Relaxed point defects in GeSn2O6 (P42/mnm)

Each is one defect in a periodic cell, named by the atoms that it adds and removes. Nearby atoms may have rearranged, and its site needn't be the most stable one. Unless it was free, the lattice is the bulk crystal's, which may come from another functional.

One O vacancy (Ge10O59Sn20, charge +2), loosely relaxed in r2SCAN:
89
Lattice="0 4.647 9.2623 9.2941 4.647 0 -4.647 9.2941 0" pbc="T T T"
O 3.251 3.247 0.001
O -1.36 3.32 0.002
Ge 0.011 4.644 0.004
O -1.34 7.895 0.01
Ge -0.03 9.265 0.001
O 1.282 10.633 -0.001
O 5.987 10.654 0.009
Ge 4.445 13.732 0.006
O 0.871 3.684 1.434
O 5.473 3.732 1.446
O 3.762 5.492 1.441
O 8.509 5.566 1.386
O 5.514 8.413 1.439
O -3.743 8.474 1.392
O -0.984 10.143 1.434
O 3.755 10.161 1.443
O -0.843 5.501 1.462
Sn -2.316 6.945 1.546
Sn 2.316 6.975 1.521
Sn 6.995 7.003 1.534
O 0.851 8.437 1.459
Sn 2.254 11.544 1.568
Sn 2.465 2.463 1.675
Sn 0.012 4.636 3.109
Sn 4.705 4.696 3.101
Sn -0.035 9.281 3.103
Sn 4.648 9.292 3.079
O 3.181 12.51 3.139
Sn 4.666 13.954 3.082
O 1.463 6.071 3.154
O 6.145 6.109 3.16
O -1.463 7.84 3.174
O 3.198 7.842 3.15
O 7.874 7.845 3.179
O 1.411 10.729 3.209
O 6.1 10.742 3.179
O -3.173 10.778 3.177
O -1.394 12.547 3.294
O -0.946 5.62 4.648
O 3.693 5.634 4.628
Ge -2.312 6.974 4.631
Ge 2.324 6.968 4.58
Ge 6.996 6.994 4.633
O 0.959 8.306 4.619
O 5.645 8.346 4.617
O -0.984 10.251 4.648
O 3.701 10.293 4.609
Ge 2.333 11.629 4.628
O 0.983 12.98 4.637
O 5.619 12.981 4.623
O 3.696 14.922 4.624
O 0.976 3.686 4.663
Ge -2.332 11.607 4.687
O 6.068 6.084 6.045
O 3.244 7.912 5.974
O 1.49 6.122 6.09
O -1.433 7.845 6.083
O 7.845 7.856 6.124
Sn 4.691 9.348 6.146
O -3.216 10.745 6.116
O 1.462 10.724 6.082
O 6.136 10.753 6.1
O -1.464 12.483 6.118
O 3.2 12.487 6.082
Sn 0.022 4.669 6.198
Sn 0.016 9.281 6.168
Sn -0.026 13.92 6.16
Sn 4.639 13.936 6.17
Sn 2.468 7.106 7.592
Sn -2.318 11.591 7.745
Sn 2.314 11.618 7.711
Sn 6.992 11.651 7.728
Sn 2.25 16.192 7.69
O 0.869 8.323 7.836
O 5.469 8.381 7.804
O -0.847 10.145 7.811
O 3.761 10.14 7.813
O 0.853 13.08 7.804
O 5.513 13.063 7.814
O -0.976 14.79 7.83
O 3.752 14.808 7.812
O -0.788 5.568 7.885
O -3.736 13.132 7.888
O 3.275 12.577 9.25
Ge 4.685 9.328 9.257
O 1.365 10.625 9.254
O 6.052 10.629 9.261
Ge 4.631 13.931 9.257
O 3.165 17.147 9.26
